Relaxed structures from a DFT study of these cases:
- the etch step (*Ge)(*Si)(*SiH)SiH + F2(g) → (*Si)(*SiH)SiHF + *GeF (F2 breaking the Si-Ge back bond; Ge in place of one of the site's Si neighbours) on Si(100)-(2×1), with one H on each dimer atom
- the etch step F2(g) → F (on a further Si and a further Si) + F (on a further Si), with the surface's Si-Si parted (the first reaction of F2 near the Si-Ge back bond of (*Ge)(*Si)(*SiH)SiH; Ge in place of one of the site's Si neighbours) on Si(100)-(2×1), with one H on each dimer atom

They can include metastable forms and reference structures, such as a clean host or a free molecule. Learned potentials proposed many of the starting structures, and made any amorphous part.

A slab (F2GeH24Si55), relaxed in r2SCAN+rVV10 with the first 32 atoms held:
82
Lattice="10.8715 0 0 0 10.8715 0 0 0 22.5" pbc="T T F"
H 0.806 0.806 6.005
H 6.239 0.804 6
H 1.912 1.912 6.005
H 7.35 1.914 6
H 3.524 3.524 6.005
H 8.957 3.522 6
H 4.63 4.63 6.005
H 10.068 4.632 6
H 0.804 6.239 6
H 6.242 6.242 6.005
H 7.348 7.348 6.005
H 1.914 7.35 6
H 3.522 8.957 6
H 8.959 8.959 6.005
H 4.632 10.068 6
H 10.066 10.066 6.005
Si 0 0 6.928
Si 5.436 0 6.928
Si 2.718 2.718 6.928
Si 8.154 2.718 6.928
Si 0 5.436 6.928
Si 5.436 5.436 6.928
Si 2.718 8.154 6.928
Si 8.154 8.154 6.928
Si 4.077 1.359 8.287
Si 9.513 1.359 8.287
Si 1.359 4.077 8.287
Si 6.795 4.077 8.287
Si 4.077 6.795 8.287
Si 9.513 6.795 8.287
Si 1.359 9.513 8.287
Si 6.795 9.513 8.287
Si 8.131 0.026 9.642
Si 5.46 2.704 9.647
Si 10.858 2.734 9.635
Si 8.138 5.43 9.623
Si 2.7 5.458 9.645
Si 0.04 8.128 9.641
Si 5.408 8.175 9.654
Si 2.749 10.833 9.66
Si 1.379 1.367 10.928
Si 4.103 4.109 10.932
Si 6.776 6.795 10.945
Si 9.533 9.519 10.898
Si 9.455 4.062 11.004
Si 6.786 1.359 11.083
Si 1.378 6.793 11.092
Si 4.069 9.477 11.126
Si 2.77 2.732 12.237
Si 8.161 8.18 12.207
Si 0.031 10.857 12.23
Si 5.44 5.435 12.31
Si 10.748 5.471 12.352
Si 5.423 0.013 12.489
Si 8.17 2.71 12.468
Si 2.745 8.086 12.577
Ge 1.175 3.904 13.571
Si 9.595 1.255 13.703
Si 6.775 4.138 13.744
Si 9.436 6.897 13.694
Si 6.916 9.492 13.689
Si 1.302 9.577 13.739
Si 4.005 1.456 13.758
Si 4.242 6.709 13.889
F 1.983 5.117 14.626
Si 7.693 5.966 14.942
Si 6.06 7.734 14.931
Si 10.376 8.658 14.94
Si 8.682 10.367 14.935
Si 2.217 0.497 14.966
Si 0.464 2.135 14.991
Si 5.108 3.09 15.042
Si 4.113 5.143 15.712
H 5.711 2.473 16.262
H 0.073 2.605 16.349
H 8.107 5.606 16.328
H 5.715 8.13 16.328
H 10.736 8.257 16.331
H 8.29 10.761 16.32
H 2.603 0.121 16.358
H 5.288 5.598 16.531
F 2.99 5.097 16.855

A slab (F2GeH24Si55), relaxed in r2SCAN+rVV10 with the first 32 atoms held:
82
Lattice="10.8715 0 0 0 10.8715 0 0 0 22.5" pbc="T T F"
H 0.806 0.806 6.005
H 6.239 0.804 6
H 1.912 1.912 6.005
H 7.35 1.914 6
H 3.524 3.524 6.005
H 8.957 3.522 6
H 4.63 4.63 6.005
H 10.068 4.632 6
H 0.804 6.239 6
H 6.242 6.242 6.005
H 7.348 7.348 6.005
H 1.914 7.35 6
H 3.522 8.957 6
H 8.959 8.959 6.005
H 4.632 10.068 6
H 10.066 10.066 6.005
Si 0 0 6.928
Si 5.436 0 6.928
Si 2.718 2.718 6.928
Si 8.154 2.718 6.928
Si 0 5.436 6.928
Si 5.436 5.436 6.928
Si 2.718 8.154 6.928
Si 8.154 8.154 6.928
Si 4.077 1.359 8.287
Si 9.513 1.359 8.287
Si 1.359 4.077 8.287
Si 6.795 4.077 8.287
Si 4.077 6.795 8.287
Si 9.513 6.795 8.287
Si 1.359 9.513 8.287
Si 6.795 9.513 8.287
Si 8.131 0.022 9.644
Si 5.46 2.691 9.645
Si 10.864 2.735 9.637
Si 8.149 5.428 9.623
Si 2.696 5.456 9.643
Si 0.03 8.129 9.641
Si 5.407 8.182 9.65
Si 2.746 10.847 9.664
Si 4.106 4.103 10.917
Si 6.782 6.796 10.926
Si 9.524 9.515 10.911
Si 1.376 1.38 10.952
Si 9.473 4.058 11.014
Si 6.783 1.343 11.088
Si 1.383 6.809 11.085
Si 4.065 9.489 11.117
Si 8.14 8.175 12.22
Si 0.031 10.847 12.237
Si 2.791 2.746 12.269
Si 5.445 5.439 12.267
Si 10.754 5.5 12.37
Si 5.415 0 12.509
Si 8.175 2.697 12.454
Si 2.769 8.083 12.555
Ge 1.114 3.863 13.569
Si 9.56 1.218 13.699
Si 6.792 4.146 13.694
Si 9.418 6.903 13.715
Si 6.845 9.413 13.732
Si 1.321 9.573 13.735
Si 4.032 1.473 13.796
Si 4.141 6.574 13.84
F 1.868 5.138 14.912
Si 7.673 5.938 14.94
Si 5.943 7.608 14.939
Si 10.382 8.663 14.941
Si 8.638 10.325 14.942
Si 2.222 0.501 14.976
Si 0.427 2.095 15.005
Si 5.141 3.173 15.015
Si 3.501 4.841 15.592
H 0.017 2.595 16.343
H 5.692 2.59 16.277
H 8.082 5.547 16.321
H 5.616 7.997 16.344
H 10.739 8.258 16.331
H 8.286 10.741 16.331
H 2.583 0.123 16.372
F 2.732 3.646 16.46
H 3.792 5.768 16.716
